Relaxed point defects in MgHf5N6 (C2/m)

Each is one defect in a periodic cell, named by the atoms that it adds and removes. Nearby atoms may have rearranged, and its site needn't be the most stable one. Unless it was free, the lattice is the bulk crystal's, which may come from another functional.

One N vacancy (Hf30Mg6N35), relaxed in r2SCAN:
71
Lattice="-3.683 0 10.3889 4.5778 -4.7742 10.3824 9.1556 0 20.7647" pbc="T T T"
Mg 0 0 0.018
N 1.869 0 6.462
Hf 2.731 -1.544 7.776
Hf -0.011 0 7.762
N 3.671 -3.198 9.077
N 0.918 -1.581 9.089
N -1.876 0 9.127
N 3.648 0 9.108
Hf -0.94 -1.575 10.386
Hf 4.579 -1.598 10.389
Mg 1.824 0 10.378
N 2.732 -1.578 11.674
N 0.001 0 11.671
Hf 3.637 -3.191 12.964
Hf 0.899 -1.56 12.983
Hf -1.877 0 12.999
Hf 3.661 0 12.983
N 1.825 -3.192 14.283
N -0.907 -1.587 14.283
N 4.586 -1.559 14.283
N 1.793 0 14.306
Hf -0.009 -3.178 15.571
Hf 5.498 -3.163 15.607
Hf 2.746 -1.598 15.564
Mg -0.026 0 15.569
Mg 5.488 0 15.574
N 3.633 -3.187 16.879
N 0.894 -1.575 16.886
N 6.407 -1.571 16.87
N 3.675 0 16.857
Hf 1.839 -3.221 18.175
Hf 7.309 -3.231 18.158
Hf 4.572 -1.571 18.173
Hf 1.817 0 18.172
Hf 7.33 0 18.166
N 5.496 -3.193 19.471
N 2.743 -1.564 19.471
N 8.249 -1.577 19.459
N 5.46 0 19.491
Hf 3.638 -3.199 20.769
Hf 9.157 -3.177 20.771
Hf 6.41 -1.573 20.783
Mg 3.648 0 20.778
N 1.835 0 22.042
N 7.337 0 22.025
N 1.809 -3.18 22.051
N 7.31 -3.196 22.056
N 4.547 -1.579 22.072
Hf 8.215 -1.583 23.347
Hf 5.476 -3.214 23.366
Hf 2.711 -1.57 23.383
Hf 5.5 0 23.376
N 3.671 -3.187 24.665
N 9.164 -3.215 24.666
N 6.402 -1.582 24.665
N 3.623 0 24.685
Hf 7.324 -3.176 25.947
Hf 4.568 -1.596 25.953
Hf 10.076 -1.611 25.99
Mg 7.31 0 25.962
N 5.497 0 27.235
N 5.471 -3.199 27.268
N 10.985 -3.203 27.252
N 8.211 -1.587 27.261
Hf 9.15 -3.203 28.556
Hf 6.417 -1.553 28.557
N 7.321 -3.21 29.853
Hf 10.987 -3.201 31.165
N 6.387 -1.594 32.434
N 9.125 -3.195 32.454
Hf 7.289 -3.204 33.766
